Relaxed structures from a DFT study of one Nb atom on free-standing pristine monolayer 1H-WSe2

They can include metastable forms and reference structures, such as a clean host or a free molecule. Learned potentials proposed many of the starting structures, and made any amorphous part.

A slab (NbSe54W27, net moment 3 μB), relaxed in r2SCAN+rVV10:
82
Lattice="14.8463 8.5715 0 -14.8463 8.5715 0 0 0 17" pbc="T T F"
Se -0.033 15.222 5.644
Se -1.655 1.008 5.695
Se 11.517 6.652 5.734
Se -1.68 12.367 5.734
Se 1.693 12.353 5.695
Se -3.312 3.821 5.766
Se -0.001 3.817 5.76
Se 3.288 3.794 5.776
Se 6.59 3.806 5.788
Se -8.27 6.67 5.776
Se -4.964 6.671 5.782
Se -1.662 6.67 5.772
Se 1.645 6.663 5.773
Se 4.943 6.656 5.782
Se 8.245 6.671 5.783
Se -13.214 9.473 5.768
Se -9.913 9.518 5.777
Se -6.609 9.523 5.788
Se -3.3 9.524 5.783
Se -0.013 9.518 5.76
Se 3.299 9.511 5.766
Se 6.593 9.516 5.772
Se 9.884 9.52 5.76
Se -4.961 12.377 5.778
Se 4.952 12.38 5.76
Se 8.24 12.383 5.773
Se 3.244 15.253 5.768
W 13.213 7.647 7.317
W 0.029 13.338 7.317
W -0.016 1.893 7.406
W -4.957 4.762 7.441
W -1.655 4.761 7.431
W 1.641 4.755 7.437
W 4.934 4.752 7.449
W 8.247 4.763 7.45
W -9.934 7.613 7.434
W -6.617 7.616 7.449
W -3.307 7.618 7.446
W -0.007 7.619 7.436
W 3.292 7.616 7.441
W 6.591 7.617 7.446
W 9.909 7.633 7.43
W -11.573 10.452 7.434
W -8.264 10.47 7.45
W -4.951 10.48 7.45
W -1.634 10.484 7.43
W 1.64 10.483 7.412
W 4.943 10.477 7.431
W 8.242 10.475 7.436
W 11.545 10.469 7.412
W -3.301 13.336 7.423
W 3.279 13.33 7.406
W 6.586 13.334 7.437
W 1.508 16.112 7.422
Se -3.298 3.794 9.093
Se -0.008 3.79 9.09
Se 3.275 3.783 9.107
Se 6.588 3.806 9.114
Se -8.285 6.663 9.107
Se -4.962 6.663 9.111
Se -1.653 6.66 9.104
Se 1.641 6.661 9.103
Se 4.937 6.662 9.111
Se 8.255 6.677 9.105
Se -13.257 9.45 9.078
Se -9.93 9.508 9.108
Se -6.609 9.521 9.114
Se -3.29 9.53 9.105
Se 0.009 9.527 9.096
Se 3.284 9.537 9.093
Se 6.589 9.529 9.104
Se 9.902 9.535 9.096
Se 13.218 9.493 9.065
Se -4.946 12.386 9.109
Se -1.639 12.419 9.124
Se 1.631 12.42 9.065
Se 4.925 12.388 9.09
Se 8.236 12.381 9.103
Se -3.263 15.233 9.124
Se 3.203 15.227 9.078
Nb -0.635 14.874 9.431
Se 0.493 15.525 11.356

A slab (NbSe54W27, net moment 3 μB), relaxed in r2SCAN+rVV10:
82
Lattice="14.8463 8.5715 0 -14.8463 8.5715 0 0 0 17" pbc="T T F"
Se -3.267 4.057 6.721
Se 8.055 6.534 6.737
Se 1.905 12.243 6.721
Se -5.115 12.277 6.745
Se -1.636 1.117 6.824
Se -6.51 3.792 6.832
Se 3.259 3.777 6.835
Se 0.002 3.873 6.837
Se -8.195 6.629 6.818
Se 4.903 6.615 6.827
Se 11.33 6.555 6.792
Se -4.925 6.739 6.831
Se 1.651 6.682 6.82
Se -1.609 6.779 6.828
Se -13.195 9.489 6.828
Se -9.916 9.469 6.834
Se -6.628 9.488 6.829
Se 3.388 9.466 6.829
Se 6.67 9.478 6.833
Se -3.275 9.587 6.835
Se 0.046 9.579 6.835
Se -8.343 12.3 6.824
Se 5.089 12.323 6.826
Se 0.254 15.109 6.767
Se 3.407 15.168 6.841
Se 10.015 9.481 6.909
Se -1.595 12.494 6.92
W 0.072 1.96 8.5
W -3.196 2.37 8.5
W -8.146 4.737 8.5
W 4.899 4.715 8.5
W -4.896 4.84 8.5
W 1.641 4.795 8.5
W -1.65 4.892 8.5
W 9.544 7.371 8.5
W -13.069 7.597 8.5
W -9.829 7.561 8.5
W -6.593 7.612 8.5
W 3.303 7.583 8.5
W 6.554 7.554 8.5
W -3.273 7.694 8.5
W 0.046 7.682 8.5
W 11.863 8.427 8.5
W -11.567 10.435 8.5
W -8.286 10.421 8.5
W 1.77 10.443 8.5
W 5.04 10.423 8.5
W -4.995 10.458 8.501
W -1.61 10.519 8.501
W 8.305 10.462 8.5
W -6.713 13.247 8.5
W -3.631 13.166 8.501
W 0.482 13.162 8.5
W 3.441 13.227 8.5
Nb -1.535 14.728 8.501
Se 10.015 9.481 10.091
Se -1.596 12.494 10.081
Se -1.636 1.117 10.177
Se -6.51 3.792 10.167
Se 3.259 3.777 10.165
Se 0.002 3.873 10.163
Se -8.195 6.628 10.182
Se 4.903 6.615 10.173
Se 11.33 6.556 10.209
Se -4.925 6.739 10.169
Se 1.651 6.682 10.18
Se -1.609 6.779 10.172
Se -13.195 9.489 10.173
Se -9.916 9.469 10.166
Se -6.629 9.488 10.172
Se 3.388 9.465 10.171
Se 6.67 9.479 10.166
Se -3.275 9.586 10.166
Se 0.047 9.579 10.166
Se -8.343 12.3 10.176
Se 5.089 12.323 10.173
Se 0.255 15.109 10.234
Se 3.407 15.168 10.16
Se -3.268 4.057 10.279
Se 8.055 6.534 10.263
Se 1.906 12.243 10.279
Se -5.115 12.277 10.256

A slab (NbSe54W27, net moment 3 μB), relaxed in r2SCAN+rVV10:
82
Lattice="14.8463 8.5715 0 -14.8463 8.5715 0 0 0 17" pbc="T T F"
Se -13.234 9.499 5.645
Se -0.01 3.856 5.695
Se 13.162 9.5 5.735
Se -0.035 15.215 5.735
Se 3.338 15.201 5.695
Se 3.277 3.749 5.769
Se -3.318 3.796 5.76
Se 4.933 6.642 5.776
Se -8.25 6.657 5.76
Se -4.962 6.66 5.773
Se -1.668 6.668 5.766
Se 1.643 6.665 5.76
Se 8.234 6.654 5.788
Se -9.958 9.53 5.769
Se -6.625 9.518 5.776
Se -3.319 9.519 5.782
Se -0.017 9.518 5.773
Se 3.29 9.511 5.774
Se 6.587 9.504 5.782
Se 9.889 9.519 5.783
Se -8.268 12.366 5.778
Se -4.964 12.371 5.788
Se -1.655 12.371 5.784
Se 1.632 12.366 5.76
Se 4.944 12.359 5.766
Se 8.237 12.364 5.773
Se -3.316 15.225 5.779
W 0.011 1.924 7.318
W -13.172 7.614 7.318
W -3.293 1.909 7.431
W -1.656 4.745 7.412
W 1.629 4.742 7.407
W 4.918 4.729 7.434
W -4.96 4.751 7.436
W -9.923 7.606 7.407
W -6.616 7.61 7.437
W -3.313 7.61 7.441
W -0.01 7.609 7.431
W 3.286 7.603 7.437
W 6.578 7.6 7.449
W -11.693 10.388 7.423
W -8.289 10.461 7.434
W -4.972 10.464 7.449
W -1.663 10.466 7.447
W 1.638 10.467 7.436
W 4.937 10.464 7.441
W 8.235 10.465 7.446
W 0.01 13.332 7.43
W 3.284 13.331 7.413
W 6.588 13.325 7.431
W -1.656 16.184 7.424
W 9.892 7.611 7.45
W -6.62 13.318 7.45
W -3.306 13.327 7.45
Se -1.618 0.938 9.125
Se 3.234 3.727 9.078
Se -3.3 3.811 9.096
Se 0.017 3.769 9.065
Se -1.654 6.642 9.094
Se 1.637 6.638 9.09
Se 4.92 6.632 9.107
Se -11.571 6.696 9.065
Se -8.277 6.665 9.09
Se -4.966 6.657 9.103
Se 8.233 6.654 9.114
Se -9.999 9.504 9.078
Se -6.641 9.511 9.107
Se -3.317 9.511 9.111
Se -0.008 9.508 9.105
Se 3.286 9.509 9.103
Se 6.582 9.51 9.111
Se 9.9 9.525 9.105
Se -8.286 12.356 9.108
Se -4.964 12.369 9.114
Se -1.645 12.377 9.105
Se 1.654 12.374 9.096
Se 4.928 12.385 9.094
Se 8.233 12.377 9.104
Se -3.301 15.234 9.109
Se 0.006 15.267 9.125
Nb -13.837 9.15 9.432
Se -12.707 9.799 11.355
